Relaxed structures: amorphous SiO2/HfO2 with an oxide layer of 50% Ho and 50% Mo

Each slab has the added oxide between SiO2 below and HfO2 above. Learned potentials melted, quenched and relaxed it. DFT then relaxed only its middle, for up to 12 steps.

A slab (Hf24Ho4Mo4O114Si24), relaxed in r2SCAN:
170
Lattice="10.5 0 0 0 10.5 0 0 0 30" pbc="T T F"
O 1.002 2.716 5.306
O 2.278 7.878 5.327
O 2.104 0.169 5.368
O 9.487 4.816 5.423
O 1.642 5.239 5.434
O 3.65 2.209 5.571
O 10.461 9.365 5.63
Si 0.465 4.179 5.848
Si 2.14 1.703 5.92
Si 1.547 9.244 5.909
O 4.192 6.049 6.013
Si 2.596 6.413 6.032
O 9.032 7.354 6.013
O 7.857 9.764 5.976
O 6.905 5.936 6.071
O 5.622 3.816 6.17
O 6.033 1.217 6.342
Si 8.516 5.862 6.284
Si 9.152 8.893 6.442
Si 4.952 2.414 6.518
Si 5.515 5.344 6.685
Si 6.982 0.121 7.045
O 0.287 3.91 7.438
O 1.738 9.137 7.513
O 2.01 1.713 7.556
O 2.138 6.531 7.587
O 8.753 5.523 7.848
O 6.092 9.52 7.875
O 8.085 0.843 8.028
O 4.447 2.524 8.069
O 9.304 9.105 8.077
O 5.449 5.414 8.321
O 3.814 0.083 8.436
Si 2.284 7.912 8.41
Si 9.769 4.477 8.538
Si 3.244 1.565 8.599
O 3.886 8.082 8.658
Si 4.805 9.402 8.845
Si 8.891 10.34 9.019
O 9.035 3.386 9.501
O 0.13 5.423 9.556
O 1.393 7.867 9.713
O 10.166 0.362 9.871
Si 5.843 5.293 9.915
O 2.825 1.905 10.135
O 7.828 9.759 10.084
O 7.433 5.243 10.222
O 5.236 9.359 10.392
O 5.407 6.692 10.602
O 5.227 4.007 10.763
Si 8.374 4.079 10.848
O 9.456 7.908 11.04
O 1.562 3.979 11.121
Si 0.467 5.133 11.11
Si 0.594 7.908 11.092
Si 5.532 8.104 11.346
Si 8.328 9.023 11.42
Si 0.084 0.159 11.45
Si 2.106 2.504 11.484
O 1.032 9.35 11.706
O 7.483 3.124 11.761
O 9.575 4.635 11.777
O 0.986 6.508 11.834
O 0.865 1.491 11.869
Si 5.852 3.069 11.998
O 6.986 8.368 12.076
O 9.179 10.194 12.221
O 5.628 1.533 12.353
O 4.279 8.033 12.397
O 2.99 2.785 12.8
O 5.538 3.76 13.494
O 3.07 9.816 13.841
Mo 3.904 7.913 14.19
O 3.964 6.087 14.312
Ho 6.387 1.521 14.446
Hf 3.744 3.864 14.371
O 8.518 0.781 14.52
O 1.275 1.555 14.62
O 9.347 5.41 14.572
O 0.296 9.245 14.687
Mo 2.681 0.671 14.94
O 5.324 8.571 14.879
O 4.127 1.778 15.014
O 1.631 4.743 15.013
Mo 9.278 9.883 15.277
O 2.542 7.932 15.426
O 8.179 8.53 15.431
Mo 0.02 5.165 15.75
O 6.764 2.718 16.182
O 3.894 4.053 16.34
O 6.564 0.187 16.498
O 2.391 10.432 16.545
Ho 3.004 6.034 16.594
O 0.43 6.771 16.63
O 9.978 3.891 16.849
Ho 6.432 8.516 16.947
Hf 1.255 8.756 16.933
O 9.977 10.185 16.939
O 4.81 7.037 17.052
Si 6.839 1.591 17.311
O 8.202 1.561 18.243
O 2.579 8.106 18.23
O 5.72 1.83 18.503
Ho 4.405 3.635 18.572
O 8.192 8.611 18.588
O 3.051 5.425 18.655
O 8.386 5.313 18.777
O 0.252 8.758 18.8
O 0.211 1.729 18.893
O 0.354 5.288 18.943
O 5.638 5.354 18.912
O 5.53 8.732 18.882
Hf 9.519 0.012 19.044
Hf 9.639 3.583 19.024
Hf 4.399 7.042 19.132
Hf 9.468 6.971 19.259
O 2.74 3.263 19.974
O 2.659 10.492 20.052
O 8.092 3.327 20.297
Hf 1.782 5.202 20.308
Hf 6.979 5.178 20.339
Hf 1.746 8.736 20.307
O 8.071 0.052 20.385
Hf 1.62 1.637 20.377
Hf 6.719 1.689 20.352
Hf 6.856 8.817 20.364
O 2.881 7.051 20.593
O 8.092 7.018 20.651
O 5.577 3.442 20.756
O 0.307 3.54 20.788
O 0.322 7.035 20.79
O 5.599 7.025 20.83
O 0.214 10.422 20.783
O 5.634 0.02 20.869
O 6.721 1.741 22.444
O 6.724 5.248 22.447
O 1.474 1.746 22.456
O 1.477 5.243 22.463
O 1.474 8.738 22.456
O 6.722 8.74 22.451
O 4.194 1.734 22.645
O 9.449 1.744 22.646
O 9.449 8.742 22.644
O 4.199 5.237 22.653
O 9.45 5.24 22.65
O 4.197 8.735 22.651
Hf 0.067 3.492 22.945
Hf 5.31 3.486 22.928
Hf 0.068 6.991 22.941
Hf 5.316 6.987 22.939
Hf 0.065 10.491 22.936
Hf 5.311 10.487 22.934
Hf 2.73 1.733 24.041
Hf 7.977 1.741 24.03
Hf 2.733 5.234 24.046
Hf 7.977 5.24 24.033
Hf 2.73 8.733 24.042
Hf 7.98 8.741 24.033
O 1.438 3.486 24.42
O 6.685 3.493 24.396
O 1.438 6.993 24.418
O 6.687 6.992 24.412
O 1.438 10.49 24.408
O 6.686 10.497 24.402
O 3.881 3.481 24.464
O 9.125 3.49 24.466
O 3.881 6.983 24.469
O 9.127 6.993 24.46
O 3.881 10.483 24.466
O 9.127 10.491 24.459

A slab (Hf24Ho4Mo4O114Si24), relaxed in r2SCAN:
170
Lattice="10.5 0 0 0 10.5 0 0 0 30" pbc="T T F"
O 3.56 4.599 5.198
O 1.228 3.155 5.401
O 5.62 2.829 5.525
O 6.222 5.467 5.453
O 1.014 5.761 5.551
O 0.452 0.403 5.796
Si 5.069 4.354 5.845
O 6.392 0.08 5.91
Si 2.032 4.522 5.85
O 8.871 6.285 5.866
O 6.923 8.059 5.974
O 0.21 8.219 6.056
Si 7.275 6.494 6.208
Si 0.953 1.858 6.362
Si 10.4 6.647 6.353
Si 6.131 1.59 6.477
Si 10.399 9.663 6.729
Si 7.186 9.444 6.788
O 8.786 9.761 6.899
O 2.431 1.623 6.972
O 7.603 1.926 7.036
O 10.278 2.245 7.416
O 4.848 4.446 7.452
O 2.263 4.556 7.462
O 5.017 1.381 7.63
O 8.531 4.134 7.792
O 7.056 6.276 7.799
Si 8.781 2.547 7.924
O 0.083 6.417 7.963
Si 3.51 1.493 8.164
O 0.661 9.747 8.174
O 6.623 9.384 8.324
Si 3.548 4.322 8.421
Si 7.683 5.137 8.73
O 3.064 0.186 8.973
O 3.448 2.837 9.068
Si 1.587 10.255 9.42
O 8.584 2.111 9.484
Si 10.281 6.119 9.503
O 6.55 4.379 9.599
O 3.581 5.385 9.62
O 8.731 5.751 9.759
O 0.636 4.851 10.031
Si 6.566 9.316 9.955
O 0.901 1.043 10.134
O 10.433 7.46 10.342
O 7.013 0.29 10.539
O 7.491 8.094 10.549
O 1.901 9.067 10.483
O 5.084 8.998 10.56
Si 7.87 1.615 10.844
Si 6.411 4.306 11.21
Si 3.652 5.334 11.243
Si 0.58 8.59 11.29
O 10.162 9.887 11.458
Si 0.183 1.068 11.623
O 7.06 2.845 11.634
Si 0.824 4.311 11.565
O 4.878 4.351 11.668
O 3.875 6.86 11.698
O 0.416 2.799 11.803
O 7.14 5.593 11.845
O 2.362 4.676 11.935
Si 7.393 7.207 11.932
O 8.994 1.383 12.016
Si 4.676 8.24 11.955
O 10.373 5.264 12.494
O 0.859 7.781 12.676
O 6.094 7.831 12.688
O 8.738 7.343 12.811
O 1.125 0.716 12.951
O 3.816 9.166 12.968
Si 10.214 6.736 13.134
O 5.849 0.034 13.943
Ho 8.437 2.349 14.07
O 9.959 9.77 14.355
O 8.62 4.489 14.624
Mo 4.393 9.951 14.631
O 10.332 6.561 14.748
Mo 0.753 0.398 14.755
O 10.482 1.989 14.934
O 6.258 2.92 15.018
O 2.507 10.407 14.953
O 5.657 5.832 15.271
O 7.977 1.04 15.635
O 4.728 8.501 15.563
Mo 9.098 5.675 15.84
O 4.579 0.734 16.06
Mo 5.746 4.271 16.07
O 8.252 7.37 16.077
Ho 8.88 9.546 16.255
O 4.067 4.113 16.531
Hf 6.317 1.226 16.748
O 0.345 10.292 16.75
Ho 6.162 7.448 16.814
O 10.261 4.95 16.887
O 7.428 5.078 16.852
O 6.869 9.689 17.047
O 6.172 3.126 17.728
O 5.559 5.875 18.485
O 8.676 0.739 18.624
O 1.739 3.365 18.631
O 2.1 8.669 18.64
O 9.041 8.759 18.564
O 5.527 0.652 18.713
O 9.006 3.439 18.731
Ho 3.505 4.645 18.657
O 1.799 5.964 18.703
O 5.382 8.51 18.686
O 2.135 0.642 18.795
O 8.925 5.978 18.845
Hf 0.433 9.896 18.828
Hf 7.354 4.621 18.956
Hf 0.191 4.606 19.072
Hf 3.732 9.79 19.144
Hf 7.262 9.795 19.12
O 3.853 3.054 20.099
Hf 8.957 1.992 20.188
Hf 1.945 2.066 20.185
Hf 5.427 7.093 20.25
Hf 1.982 7.245 20.224
Hf 5.467 1.927 20.325
O 7.089 3.094 20.321
Hf 9.068 7.34 20.259
O 7.241 8.283 20.446
O 0.286 8.427 20.367
O 0.173 0.624 20.516
O 0.188 3.147 20.571
O 3.739 5.85 20.617
O 3.73 8.384 20.572
O 3.796 0.557 20.737
O 7.196 0.559 20.748
O 7.084 5.759 20.686
O 0.211 5.885 20.73
O 1.953 1.721 22.363
O 5.455 1.725 22.36
O 8.947 1.728 22.364
O 1.969 6.971 22.356
O 5.462 6.974 22.356
O 8.955 6.976 22.363
O 1.961 4.444 22.555
O 5.461 4.446 22.558
O 8.961 4.449 22.566
O 1.958 9.695 22.552
O 5.462 9.699 22.551
O 8.96 9.698 22.554
Hf 0.208 0.311 22.845
Hf 3.709 0.313 22.84
Hf 7.209 0.317 22.843
Hf 0.213 5.559 22.846
Hf 3.713 5.562 22.842
Hf 7.209 5.565 22.848
Hf 1.959 2.975 23.948
Hf 5.458 2.975 23.948
Hf 1.963 8.224 23.941
Hf 5.462 8.227 23.94
Hf 8.96 8.228 23.946
Hf 8.957 2.976 23.953
O 0.203 1.679 24.319
O 3.708 1.682 24.315
O 7.202 1.683 24.321
O 0.218 6.93 24.312
O 3.717 6.932 24.314
O 7.207 6.934 24.32
O 0.213 4.121 24.378
O 3.707 4.125 24.374
O 7.208 4.126 24.378
O 0.211 9.371 24.371
O 3.71 9.374 24.366
O 7.212 9.377 24.368

A slab (Hf24Ho4Mo4O114Si24), relaxed in r2SCAN:
170
Lattice="10.5 0 0 0 10.5 0 0 0 30" pbc="T T F"
O 8.038 7.598 5.247
O 1.297 8.131 5.332
O 9.515 9.741 5.269
O 1.614 5.299 5.449
O 1.598 0.231 5.496
O 8.597 4.931 5.632
O 2.584 2.646 5.746
O 6.602 9.758 5.726
Si 0.568 9.525 5.83
Si 8.099 9.102 5.876
O 4.185 0.449 6.207
O 0.085 3.268 6.244
Si 8.619 6.443 6.21
Si 1.216 6.733 6.173
Si 2.69 1.112 6.329
Si 1.607 3.85 6.254
O 10.165 6.702 6.612
Si 9.147 3.828 6.708
O 7.977 2.748 6.874
Si 5.559 10.349 6.865
O 2.138 6.81 7.508
O 8.351 9.051 7.488
O 0.426 9.484 7.456
O 6.371 1.012 7.612
O 7.773 6.522 7.583
O 2.039 4.202 7.772
O 2.243 1.185 7.898
O 9.152 0.88 8.074
Si 7.746 1.691 8.069
O 5.19 9.317 8.097
O 9.245 4.48 8.216
Si 9.56 9.828 8.244
Si 2.451 5.575 8.52
O 6.657 4.666 8.843
Si 8.066 5.465 8.764
O 4.051 5.562 8.766
Si 2.612 1.166 9.475
O 4.156 0.697 9.61
Si 4.997 9.814 9.626
O 7.509 2.061 9.653
Si 5.295 5.046 9.678
O 1.546 5.81 9.796
O 9.667 9.447 9.791
O 2.337 2.654 10.058
O 8.624 6.167 10.091
O 6.424 10.212 10.249
O 1.851 0.143 10.506
O 4.972 3.724 10.547
O 4.339 8.668 10.545
O 5.455 6.271 10.741
Si 7.113 1.037 10.851
Si 1.622 5.959 11.389
Si 9.296 9.58 11.364
Si 4.456 7.342 11.457
O 8.379 0.405 11.632
Si 9.067 6.614 11.598
Si 2.179 2.947 11.656
O 0.197 6.558 11.822
O 2.939 6.846 11.754
O 8.638 8.184 11.808
O 6.171 1.803 11.968
Si 5.082 3.082 12.032
O 1.908 4.482 11.963
Si 1.376 0.323 12.07
O 1.046 1.923 12.211
O 3.594 2.487 12.329
O 0.114 9.855 12.254
O 8.287 5.71 12.636
O 5.223 7.549 12.876
O 5.591 4.035 13.185
O 2.42 10.499 13.287
O 8.306 2.512 13.493
O 6.197 9.944 13.605
O 0.137 4.157 13.816
Ho 6.718 5.659 13.964
Si 5.571 8.586 14.134
Hf 6.795 1.294 14.277
O 4.8 1.466 14.524
Mo 9.312 3.513 14.602
Mo 3.09 1.014 14.771
O 2.211 2.454 15.003
O 6.574 7.59 14.995
O 4.347 8.646 15.183
O 8.069 0.003 15.332
O 8.364 4.915 15.304
O 6.919 2.405 15.921
O 9.924 2.439 15.888
O 1.234 8.467 16.048
O 2.93 0.333 16.349
O 3.178 6.44 16.413
O 6.1 5.553 16.584
Hf 5.023 7.343 16.65
O 0.175 5.956 16.813
O 8.958 8.232 16.832
Mo 1.561 7.078 16.938
Mo 7.908 9.616 16.857
O 4.294 2.947 17.129
O 6.266 9.107 17.147
Hf 6.035 3.622 17.27
Ho 8.533 5.962 17.317
Ho 2.477 2.137 17.833
Hf 9.605 2.195 17.917
O 8.306 0.388 18.114
O 8.159 3.85 18.092
O 0.537 0.82 18.24
O 0.607 3.46 18.259
O 4.681 7.394 18.591
O 1.729 7.504 18.686
O 7.676 7.14 18.949
O 5.928 3.895 19.341
O 2.875 0.556 19.368
O 2.808 3.747 19.474
O 6.045 0.304 19.594
O 9.256 2.191 19.904
Hf 0.909 0.264 20.126
O 9.608 5.136 20.1
Hf 7.879 3.908 20.247
Hf 0.856 3.999 20.186
Hf 5.973 7.34 20.181
O 9.652 9.696 20.233
Hf 7.879 0.399 20.331
Hf 2.936 7.395 20.4
Hf 4.382 0.284 20.612
Hf 4.339 3.945 20.647
Ho 9.133 7.509 20.57
O 4.444 6.015 20.756
O 4.481 8.718 20.79
O 1.684 5.743 20.943
O 1.73 9.042 20.948
O 1.214 2.115 20.965
O 7.074 5.698 21.002
O 7.23 8.894 20.956
O 7.145 2.178 21.059
O 4.496 2.123 21.241
O 3.058 0.373 22.581
O 8.308 0.372 22.585
O 3.055 3.873 22.583
O 8.307 3.872 22.587
O 3.058 7.372 22.579
O 8.309 7.371 22.585
O 0.529 0.372 22.773
O 5.78 0.372 22.777
O 0.528 3.873 22.777
O 5.778 3.87 22.777
O 0.529 7.373 22.776
O 5.782 7.371 22.776
Hf 1.644 2.124 23.064
Hf 6.895 2.122 23.069
Hf 1.643 5.624 23.063
Hf 6.894 5.62 23.067
Hf 1.645 9.122 23.062
Hf 6.896 9.122 23.067
Hf 4.308 0.37 24.167
Hf 9.561 0.371 24.168
Hf 4.307 3.87 24.167
Hf 9.558 3.872 24.171
Hf 4.308 7.371 24.164
Hf 9.559 7.372 24.169
O 3.012 2.124 24.539
O 8.264 2.124 24.544
O 3.011 5.627 24.538
O 8.262 5.623 24.543
O 3.013 9.125 24.537
O 8.264 9.125 24.542
O 0.206 2.12 24.591
O 5.455 2.121 24.594
O 0.205 5.622 24.592
O 5.453 5.62 24.589
O 0.206 9.122 24.59
O 5.455 9.12 24.59

A slab (Hf24Ho4Mo4O114Si24), relaxed in r2SCAN:
170
Lattice="10.5 0 0 0 10.5 0 0 0 30" pbc="T T F"
O 6.117 7.909 5.231
O 3.55 8.438 5.17
O 8.722 7.001 5.402
O 0.806 8.001 5.364
O 2.307 5.9 5.611
O 5.354 0.035 5.829
Si 2.321 7.546 5.792
O 6.654 5.325 5.872
Si 4.986 8.916 5.856
Si 7.18 6.887 5.962
O 6.625 2.439 6.233
Si 10.06 7.42 6.268
O 7.717 10.283 6.697
Si 6.469 0.862 6.754
O 0.992 3.598 6.805
Si 6.401 3.985 6.814
Si 1.484 5.181 6.859
O 0.138 6.085 7.029
O 9.618 8.591 7.32
O 4.889 4.062 7.384
O 7.299 7.582 7.447
O 2.421 7.739 7.407
O 4.834 8.659 7.463
Si 8.091 9.01 7.685
O 7.447 4.266 8.014
Si 1.266 2.675 8.139
O 2.571 5.163 8.085
O 2.777 10.134 8.249
O 0.709 1.144 8.252
O 2.889 2.609 8.331
Si 3.432 8.661 8.257
O 6.251 1.048 8.378
Si 3.678 4.028 8.451
O 8.016 9.734 9.146
Si 1.588 0.226 9.273
O 0.662 3.548 9.312
Si 7.826 3.67 9.537
Si 7.284 0.649 9.552
O 8.153 2.047 9.64
O 3.706 8.04 9.724
O 4.058 4.363 9.941
O 0.574 9.739 10.106
O 9.054 4.394 10.324
O 2.185 1.237 10.451
O 6.577 4.039 10.466
Si 0.131 4.211 10.643
O 6.496 0.32 10.891
Si 5.213 4.675 11
O 0.802 5.638 10.955
O 5.318 6.296 11.156
Si 4.23 7.532 11.185
Si 0.178 9.531 11.718
O 0.56 3.075 11.805
Si 1.555 1.719 11.871
O 4.893 8.86 11.87
O 2.988 6.842 11.955
O 0.797 8.109 12.092
Si 1.387 6.613 12.156
Si 5.731 10.23 12.183
O 4.776 3.776 12.254
O 9.14 9.409 12.27
O 0.832 0.372 12.416
O 4.754 0.955 12.611
O 2.671 2.379 12.911
Si 4.363 2.45 13.095
O 6.819 9.957 13.335
O 0.982 5.842 13.494
Si 8.249 9.229 13.664
O 7.82 7.679 14.109
O 10.323 2.008 14.237
Ho 1.256 3.88 14.303
O 4.958 2.823 14.514
O 2.413 8.079 14.712
O 8.978 9.851 14.939
O 7.612 2.422 15.16
O 6.571 5.607 15.299
Si 6.984 7.173 15.432
Mo 9.331 2.253 15.632
O 2.458 2.551 15.57
O 2.271 5.304 15.669
O 5.725 8.157 15.72
Hf 6.142 3.728 15.899
O 10.09 3.922 15.919
Mo 1.821 7.01 15.886
O 4.35 0.591 16.38
O 0.042 7.286 16.354
O 7.91 7.342 16.829
O 9.738 1.113 16.882
Hf 5.577 9.671 16.946
Mo 3.265 1.939 16.983
Ho 9.351 9.35 16.997
O 4.671 3.235 17.125
Ho 9.251 5.542 17.184
O 7.257 0.029 17.265
O 1.879 0.822 17.434
O 7.57 3.985 17.363
O 2.6 7.486 17.412
O 2.21 3.615 17.94
O 0.52 5.518 18.897
O 0.55 9.165 18.904
O 5.691 9.18 18.871
O 3.536 1.643 19.008
O 5.854 5.542 19.125
O 8.448 9.208 19.12
O 6.063 2.138 19.194
O 8.47 5.658 19.165
O 8.57 2.11 19.264
Ho 7.046 7.385 19.333
O 3.091 9.211 19.287
Hf 1.864 0.383 19.449
Hf 7.235 0.496 19.427
Hf 7.082 3.882 19.43
O 2.955 5.696 19.434
Hf 1.93 7.545 19.409
Mo 1.728 4.142 19.511
O 0.998 2.323 19.576
Hf 4.585 2.054 20.675
Hf 4.553 5.643 20.694
Hf 9.738 9.147 20.681
Hf 4.485 9.161 20.742
Hf 9.83 2.175 20.779
Hf 9.68 5.739 20.762
O 0.389 7.395 20.775
O 0.364 0.339 20.884
O 5.713 0.316 20.875
O 3.002 3.763 20.945
O 5.56 7.433 20.898
O 5.568 3.867 20.963
O 0.372 4.087 20.979
O 8.329 3.948 21.141
O 3.117 0.442 21.198
O 8.373 0.373 21.163
O 8.363 7.419 21.162
O 3.053 7.497 21.164
O 4.217 2.169 22.83
O 9.466 2.166 22.828
O 4.218 5.658 22.829
O 9.466 5.663 22.828
O 4.22 9.159 22.824
O 9.473 9.161 22.828
O 1.687 2.162 23.019
O 6.938 2.163 23.023
O 1.688 5.66 23.02
O 6.939 5.661 23.025
O 1.693 9.162 23.027
O 6.943 9.16 23.017
Hf 2.804 0.413 23.309
Hf 8.056 0.413 23.305
Hf 2.807 3.912 23.311
Hf 8.056 3.912 23.311
Hf 2.807 7.41 23.306
Hf 8.059 7.411 23.31
Hf 0.218 2.162 24.413
Hf 5.469 2.161 24.415
Hf 0.221 5.661 24.414
Hf 5.47 5.66 24.416
Hf 0.219 9.16 24.416
Hf 5.472 9.159 24.408
O 1.363 0.413 24.838
O 4.173 0.414 24.78
O 6.614 0.408 24.83
O 9.42 0.415 24.781
O 1.367 3.909 24.837
O 4.174 3.919 24.789
O 6.618 3.908 24.84
O 9.425 3.919 24.786
O 1.369 7.409 24.836
O 4.176 7.412 24.779
O 6.619 7.413 24.837
O 9.427 7.413 24.786

A slab (Hf24Ho4Mo4O114Si24), relaxed in r2SCAN:
170
Lattice="10.5 0 0 0 10.5 0 0 0 30" pbc="T T F"
O 10.174 3.996 5.288
O 0.719 6.55 5.356
O 10.313 9.225 5.448
O 7.575 3.194 5.59
O 9.475 1.37 5.679
O 2.319 4.42 5.666
O 6.128 1.006 5.766
O 4.923 3.544 5.94
Si 0.816 5 5.92
Si 9.132 2.937 5.996
Si 0.765 8.012 6.059
O 2.261 8.677 6.119
O 4.152 6.164 6.208
Si 10.264 0.127 6.333
Si 6.217 2.586 6.267
O 5.412 8.695 6.342
Si 3.755 4.588 6.439
O 3.888 0.28 6.519
O 1.303 0.606 6.549
Si 5.433 10.312 6.66
Si 2.505 10.096 6.921
Si 4.936 7.294 7.085
O 0.504 5.069 7.518
O 6.242 6.45 7.532
O 9.269 3.171 7.6
O 0.287 7.834 7.604
O 9.679 10.195 7.795
O 6.409 2.52 7.892
O 3.454 4.271 8.003
O 8.171 8.088 7.953
O 6.099 10.469 8.143
Si 9.75 4.507 8.385
O 4.032 7.667 8.389
Si 9.619 8.668 8.353
O 8.523 5.543 8.512
Si 7.463 6.754 8.525
O 2.544 9.824 8.514
Si 6.594 1.3 8.953
O 3.719 1.969 9.336
O 8.15 1.133 9.4
Si 3.382 8.783 9.405
Si 3.506 3.595 9.52
O 10.159 4.247 9.88
O 9.861 8.542 9.918
O 7.065 6.917 10.074
O 4.253 9.847 10.273
O 5.877 1.365 10.397
O 0.073 1.694 10.424
O 2.072 3.523 10.402
O 2.463 7.916 10.424
Si 4.303 0.975 10.529
O 4.401 4.385 10.591
Si 0.549 3.22 10.688
Si 9.007 1.266 10.752
Si 9.589 8.851 11.474
O 8.379 2.508 11.593
Si 7.53 6.599 11.608
O 9.081 10.386 11.601
O 8.435 5.224 11.715
O 3.65 1.358 11.936
Si 1.974 7.901 11.955
O 8.498 7.834 12.077
O 0.536 8.598 12.182
O 0.12 3.574 12.255
Si 8.937 3.83 12.358
Ho 4.476 5.323 12.537
O 2.018 6.356 12.524
O 6.189 6.472 12.451
O 3.138 8.566 12.876
Ho 2.339 2.175 13.277
O 0.706 0.772 13.637
O 8.4 3.752 13.862
O 2.545 4.29 13.886
O 5.634 4.087 13.996
O 10.427 5.53 14.271
Mo 1.572 5.764 14.395
Si 3.292 8.089 14.426
O 3.9 6.535 14.603
O 1.719 7.724 14.893
Mo 7.029 4.071 15.127
O 4.083 9.269 15.129
O 2.549 1.506 15.313
Mo 0.398 0.856 15.371
O 9.152 0.482 15.485
O 7.756 5.567 15.7
O 7.425 2.531 15.915
O 0.303 2.575 15.989
O 1.794 5.551 16.294
O 0.996 10.054 16.435
O 6.199 7.557 16.493
O 5.658 4.424 16.647
Hf 3.996 5.563 16.613
Si 3.163 1.885 16.782
O 3.089 3.555 16.834
Hf 4.927 9.111 16.892
O 4.381 0.872 17.043
O 9.355 7.492 17.042
O 3.46 7.569 17.127
Hf 8.2 1.046 17.214
Ho 1.243 7.828 17.298
Mo 7.71 6.972 17.424
O 6.661 10.332 17.382
Hf 0.957 3.688 17.696
O 2.019 1.722 18.024
O 10.342 5.221 18.199
O 7.545 5.436 18.319
O 9.322 10.191 18.291
O 7.131 2.352 18.408
O 9.879 2.283 18.487
O 4.439 5.558 18.595
O 7.331 7.995 18.814
O 4.542 9.52 18.837
O 4.575 2.561 18.945
Hf 5.963 4.11 18.854
Hf 5.598 0.825 18.989
O 1.585 9.271 18.954
Hf 0.52 0.555 19.055
O 1.886 3.966 19.567
O 1.628 6.649 19.591
Hf 10.374 5.779 20.082
O 7.16 0.649 20.23
Ho 8.418 9.343 20.177
Hf 3.075 2.475 20.301
Hf 8.399 2.459 20.267
Hf 3.313 5.892 20.252
Hf 3.131 9.489 20.275
O 1.925 0.779 20.502
O 7.013 3.829 20.458
O 4.392 0.657 20.721
O 9.768 0.656 20.711
O 9.659 7.527 20.676
O 4.065 7.661 20.748
O 9.764 3.993 20.782
O 4.274 4.154 20.815
O 3.164 2.368 22.399
O 8.415 2.37 22.404
O 3.156 5.854 22.402
O 8.406 5.854 22.404
O 3.163 9.358 22.401
O 8.415 9.358 22.402
O 0.439 2.36 22.594
O 5.689 2.363 22.597
O 0.432 5.856 22.598
O 5.682 5.862 22.603
O 0.439 9.354 22.59
O 5.685 9.359 22.598
Hf 4.574 0.612 22.886
Hf 9.825 0.607 22.884
Hf 4.568 4.111 22.889
Hf 9.815 4.107 22.89
Hf 4.569 7.609 22.889
Hf 9.82 7.605 22.887
Hf 1.906 2.359 23.982
Hf 7.157 2.362 23.986
Hf 1.901 5.854 23.986
Hf 7.152 5.86 23.99
Hf 1.905 9.355 23.982
Hf 7.155 9.359 23.984
O 0.758 0.605 24.409
O 3.197 0.611 24.35
O 6.008 0.611 24.412
O 8.448 0.612 24.351
O 0.751 4.106 24.416
O 3.192 4.108 24.36
O 6.001 4.111 24.418
O 8.442 4.111 24.365
O 0.754 7.608 24.414
O 3.193 7.607 24.357
O 6.004 7.614 24.419
O 8.445 7.607 24.355
